Relaxed structures: Pnnm CuSe2(010) on P63/mmc LiNbO2(0001)

3 cells of CuSe2(010) on 8 of LiNbO2(0001), with [100] along [01-10]; the film is strained by +3.3% and +0.2% in the plane and −2.0% along its normal. The learned potential PET-MAD placed the film on the substrate, for up to three pairs of terminations. DFT then relaxed up to 6 Å on each side of the interface, with the rest of the substrate held and the rest of the film rigid, and the same atoms of each slab alone.

The interface (12 Cu, 32 Li, 32 Nb, 64 O and 24 Se atoms), relaxed in r2SCAN+rVV10:
164
Lattice="-4.3442 -2.5081 0 5.7923 -10.0325 0 0 0 46.08" pbc="T T F"
Li 0.044 -10.01 6.674
Li -1.404 -7.502 6.674
Li -2.852 -4.994 6.674
Li -4.3 -2.486 6.674
O 4.374 -9.181 7.508
O 2.926 -6.673 7.508
O 1.478 -4.165 7.508
O 0.03 -1.656 7.508
O 1.429 -9.209 7.582
O -0.019 -6.701 7.582
O -1.467 -4.193 7.582
O -2.915 -1.685 7.582
Nb 2.886 -8.367 8.832
Nb 1.438 -5.859 8.832
Nb -0.01 -3.351 8.832
Nb -1.458 -0.843 8.832
Nb 1.461 -10.864 8.895
Nb 0.013 -8.356 8.895
Nb -1.435 -5.847 8.895
Nb -2.883 -3.339 8.895
O 1.465 -9.188 10.206
O 4.333 -9.203 10.171
O 0.017 -6.68 10.206
O 2.885 -6.695 10.171
O -1.432 -4.172 10.206
O 1.437 -4.187 10.171
O -2.88 -1.664 10.206
O -0.012 -1.679 10.171
Li 2.909 -10.027 11.439
Li 1.461 -7.519 11.439
Li 4.345 -7.53 11.445
Li 0.013 -5.011 11.439
Li 2.896 -5.022 11.445
Li -1.435 -2.503 11.439
Li 1.448 -2.514 11.445
Li 0 -0.006 11.445
O 1.448 -10.869 12.709
O 0 -8.361 12.709
O 2.896 -8.361 12.709
O -1.448 -5.852 12.709
O 1.448 -5.852 12.709
O -2.896 -3.344 12.709
O 0 -3.344 12.709
O -1.448 -0.836 12.709
Nb 1.448 -9.197 14.033
Nb 4.344 -9.197 14.033
Nb 0 -6.688 14.033
Nb 2.896 -6.688 14.033
Nb -1.448 -4.18 14.033
Nb 1.448 -4.18 14.033
Nb -2.896 -1.672 14.033
Nb 0 -1.672 14.033
O 1.448 -10.869 15.357
O 0 -8.361 15.357
O 2.896 -8.361 15.357
O -1.448 -5.852 15.357
O 1.448 -5.852 15.357
O -2.896 -3.344 15.357
O 0 -3.344 15.357
O -1.448 -0.836 15.357
Li 2.896 -10.033 16.625
Li 1.448 -7.524 16.625
Li 4.344 -7.524 16.625
Li 0 -5.016 16.625
Li 2.896 -5.016 16.625
Li -1.448 -2.508 16.625
Li 1.448 -2.508 16.625
Li 0 0 16.625
O 1.448 -9.197 17.893
O 4.344 -9.197 17.893
O 0 -6.688 17.893
O 2.896 -6.688 17.893
O -1.448 -4.18 17.893
O 1.448 -4.18 17.893
O -2.896 -1.672 17.893
O 0 -1.672 17.893
Nb 1.448 -10.869 19.216
Nb 0 -8.361 19.216
Nb 2.896 -8.361 19.216
Nb -1.448 -5.852 19.216
Nb 1.448 -5.852 19.216
Nb -2.896 -3.344 19.216
Nb 0 -3.344 19.216
Nb -1.448 -0.836 19.216
O 1.448 -9.197 20.54
O 4.344 -9.197 20.54
O 0 -6.688 20.54
O 2.896 -6.688 20.54
O -1.448 -4.18 20.54
O 1.448 -4.18 20.54
O -2.896 -1.672 20.54
O 0 -1.672 20.54
Li 2.905 -10.028 21.826
Li 5.783 -10.033 21.828
Li 1.456 -7.525 21.82
Li 4.337 -7.532 21.828
Li 0.005 -5.014 21.814
Li 2.886 -5.024 21.818
Li -1.443 -2.501 21.82
Li 1.436 -2.511 21.818
O 1.433 -10.876 23.079
O 4.347 -10.86 23.096
O -0.01 -8.372 23.066
O 2.904 -8.36 23.096
O -1.46 -5.858 23.054
O 1.456 -5.85 23.082
O -2.912 -3.345 23.066
O 0.004 -3.335 23.082
Nb 2.884 -11.709 24.383
Nb 1.437 -9.203 24.383
Nb 4.344 -9.195 24.439
Nb -0.012 -6.695 24.363
Nb 2.901 -6.685 24.423
Nb -1.461 -4.185 24.363
Nb 1.454 -4.175 24.411
Nb 0.003 -1.667 24.424
O 1.474 -10.852 25.65
O 0.023 -8.334 25.633
O -1.419 -5.834 25.618
O -2.863 -3.334 25.633
O 2.852 -8.382 25.712
O 1.408 -5.873 25.702
O -0.039 -3.367 25.702
O -1.49 -0.861 25.712
Li -0.003 -5.016 26.725
Li 1.414 -7.532 26.781
Li -1.474 -2.532 26.783
Li 2.777 -10.098 26.901
Se 1.041 -8.898 28.878
Se -0.949 -5.554 28.935
Se -2.849 -2.159 28.877
Cu 0.778 -11.246 29.786
Cu -1.154 -7.914 29.785
Cu -3.094 -4.552 29.785
Se 2.788 -7.865 30.13
Se 0.826 -4.529 30.142
Se -1.081 -1.163 30.13
Se 1.655 -10.74 31.999
Se -0.276 -7.405 31.997
Se -2.214 -4.047 31.997
Cu 2.034 -8.293 32.633
Cu 0.1 -4.95 32.635
Cu -1.828 -1.603 32.633
Se 4.338 -9.191 33.331
Se 2.408 -5.851 33.333
Se 0.473 -2.498 33.333
Se 1.208 -8.77 35.007
Se -0.723 -5.426 35.007
Se -2.653 -2.082 35.007
Cu 0.829 -11.21 35.74
Cu -1.101 -7.866 35.74
Cu -3.032 -4.522 35.74
Se 2.872 -7.804 36.343
Se 0.941 -4.46 36.343
Se -0.99 -1.116 36.343
Se 1.566 -10.784 38.237
Se -0.365 -7.439 38.237
Se -2.296 -4.095 38.237
Cu 2.052 -8.272 38.583
Cu 0.121 -4.928 38.583
Cu -1.809 -1.584 38.583
Se 4.169 -9.28 39.478
Se 2.238 -5.936 39.478
Se 0.307 -2.592 39.478

The strained slab of Pnnm CuSe2(010) alone (12 Cu and 24 Se atoms), relaxed in r2SCAN+rVV10:
36
Lattice="-4.3442 -2.5081 0 5.7923 -10.0325 0 0 0 24" pbc="T T F"
Se 1.014 -8.882 6.695
Se -0.913 -5.533 6.695
Se -2.849 -2.192 6.697
Cu 0.818 -11.221 7.584
Cu -1.105 -7.871 7.581
Cu -3.037 -4.53 7.584
Se 2.76 -7.873 7.931
Se 0.831 -4.528 7.932
Se -1.103 -1.184 7.93
Se 1.645 -10.747 9.834
Se -0.284 -7.402 9.832
Se -2.217 -4.058 9.835
Cu 2.02 -8.3 10.448
Cu 0.09 -4.955 10.447
Cu -1.842 -1.612 10.45
Se 4.329 -9.2 11.17
Se 2.399 -5.855 11.169
Se 0.468 -2.513 11.17
Se 1.195 -8.784 12.834
Se -0.735 -5.44 12.834
Se -2.666 -2.096 12.834
Cu 0.817 -11.225 13.567
Cu -1.114 -7.88 13.567
Cu -3.045 -4.536 13.567
Se 2.859 -7.819 14.17
Se 0.928 -4.475 14.17
Se -1.003 -1.131 14.17
Se 1.553 -10.798 16.064
Se -0.378 -7.454 16.064
Se -2.309 -4.11 16.064
Cu 2.039 -8.286 16.41
Cu 0.109 -4.942 16.41
Cu -1.822 -1.598 16.41
Se 4.156 -9.295 17.305
Se 2.225 -5.951 17.305
Se 0.294 -2.607 17.305
